Relaxed structures: Pmmn Cu3Ge(100) on Pm-3m NbRh3(111)

2 cells of Cu3Ge(100) on 2 of NbRh3(111), with [010] along [10-1]; the film is strained by +4.6% and +4.6% in the plane and −3.8% along its normal. The learned potential PET-MAD placed the film on the substrate, for up to three pairs of terminations. DFT then relaxed up to 6 Å on each side of the interface, with the rest of the substrate held and the rest of the film rigid, and the same atoms of each slab alone.

The interface (36 Cu, 12 Ge, 12 Nb and 36 Rh atoms), relaxed in r2SCAN+rVV10:
96
Lattice="5.4584 0 0 0 9.4542 0 0 0 38.4" pbc="T T F"
Rh 0.002 1.598 7.588
Rh 1.344 3.933 7.585
Rh 4.109 3.929 7.585
Rh 2.731 6.325 7.588
Rh 1.38 8.656 7.585
Rh 4.073 8.66 7.585
Nb 2.73 1.577 7.685
Nb 0.001 6.304 7.685
Nb 5.453 3.155 9.688
Nb 2.724 7.882 9.688
Rh 1.36 0.788 9.792
Rh 4.095 0.787 9.793
Rh 2.728 3.155 9.792
Rh 1.365 5.514 9.793
Rh 4.089 5.515 9.792
Rh 5.457 7.882 9.792
Nb 0 0 12.012
Rh 2.729 0 12.012
Rh 1.365 2.364 12.012
Rh 4.094 2.364 12.012
Rh 0 4.727 12.012
Nb 2.729 4.727 12.012
Rh 1.365 7.091 12.012
Rh 4.094 7.091 12.012
Rh -0.001 1.572 14.223
Nb 2.728 1.573 14.179
Rh 1.362 3.936 14.226
Rh 4.096 3.936 14.226
Rh 2.729 6.303 14.222
Nb 5.457 6.301 14.174
Rh 1.363 8.664 14.225
Rh 4.094 8.664 14.225
Rh 1.37 0.783 16.447
Rh 4.087 0.783 16.447
Rh 2.729 3.138 16.447
Rh 1.36 5.516 16.43
Rh 4.097 5.516 16.43
Rh 0 7.873 16.441
Nb 0 3.147 16.558
Nb 2.729 7.874 16.563
Nb 2.728 4.744 18.52
Nb 5.458 9.453 18.526
Rh 2.729 0.008 18.728
Rh 1.378 2.346 18.695
Rh 4.079 2.346 18.696
Rh 5.458 4.723 18.661
Rh 1.337 7.061 18.709
Rh 4.12 7.061 18.708
Ge 2.728 7.809 20.648
Cu 1.319 0.773 20.832
Cu 4.139 0.776 20.833
Ge 2.729 3.048 20.767
Cu 0.001 3.121 20.809
Cu 1.325 5.438 20.817
Cu 4.131 5.437 20.817
Cu 5.456 7.863 20.846
Ge -0.001 0.005 22.786
Cu 1.402 2.299 22.809
Cu 4.062 2.304 22.81
Cu 2.726 4.63 22.789
Ge 5.457 4.73 22.801
Cu 1.424 7.016 22.773
Cu 4.032 7.013 22.774
Cu 2.729 9.336 22.786
Cu 1.355 0.739 24.776
Cu 4.095 0.739 24.777
Ge 2.731 3.047 24.812
Cu 0.004 3.125 24.784
Cu 1.355 5.488 24.78
Cu 4.093 5.484 24.781
Cu 0 7.836 24.756
Ge 2.73 7.773 24.805
Cu 1.388 2.289 26.786
Cu 4.09 2.289 26.785
Cu 2.716 4.653 26.796
Ge 5.452 4.722 26.751
Cu 1.388 7.016 26.786
Cu 4.09 7.016 26.785
Cu 2.716 9.38 26.796
Ge 5.452 9.449 26.751
Cu 0.003 3.185 28.733
Cu 0.003 7.912 28.733
Cu 1.299 0.73 28.76
Cu 4.144 0.724 28.757
Ge 2.73 3.02 28.799
Cu 1.299 5.458 28.76
Cu 4.144 5.451 28.757
Ge 2.73 7.747 28.799
Cu 1.311 2.3 30.708
Cu 4.149 2.293 30.703
Cu 2.724 4.679 30.686
Cu 1.311 7.027 30.708
Cu 4.149 7.02 30.703
Cu 2.724 9.406 30.686
Ge 0 4.701 30.882
Ge 0 9.428 30.882

The strained slab of Pmmn Cu3Ge(100) alone (36 Cu and 12 Ge atoms), relaxed in r2SCAN+rVV10:
48
Lattice="5.4584 0 0 0 9.4542 0 0 0 24" pbc="T T F"
Ge 2.726 3.109 6.881
Ge 2.725 7.836 6.882
Cu 1.408 0.744 7.05
Cu 1.407 5.472 7.05
Cu 4.043 5.473 7.05
Cu 4.045 0.75 7.05
Cu 0.003 3.063 7.078
Cu 5.456 7.79 7.078
Ge 5.455 0.002 8.966
Cu 1.43 2.299 9.01
Cu 4.03 2.303 9.009
Cu 2.724 4.605 9.045
Ge 5.454 4.729 8.966
Cu 1.427 7.028 9.009
Cu 4.027 7.027 9.009
Cu 2.727 9.332 9.044
Cu 1.344 0.753 10.995
Cu 4.101 0.752 10.996
Ge 2.729 3.036 11.039
Cu 0.002 3.108 10.989
Cu 1.343 5.481 10.995
Cu 4.1 5.479 10.997
Cu 0 7.836 10.989
Ge 2.729 7.764 11.039
Cu 1.386 2.276 13.003
Cu 4.088 2.277 13.002
Cu 2.714 4.64 13.013
Ge 5.45 4.709 12.968
Cu 1.386 7.003 13.003
Cu 4.088 7.004 13.002
Cu 2.714 9.367 13.013
Ge 5.45 9.436 12.968
Cu 0.001 3.172 14.95
Cu 0.001 7.899 14.95
Cu 1.296 0.718 14.977
Cu 4.142 0.711 14.975
Ge 2.728 3.007 15.016
Cu 1.296 5.445 14.977
Cu 4.142 5.438 14.975
Ge 2.728 7.734 15.016
Cu 1.308 2.287 16.925
Cu 4.146 2.28 16.92
Cu 2.721 4.666 16.903
Cu 1.308 7.014 16.925
Cu 4.146 7.007 16.92
Cu 2.721 9.393 16.903
Ge 5.456 4.688 17.099
Ge 5.456 9.415 17.099
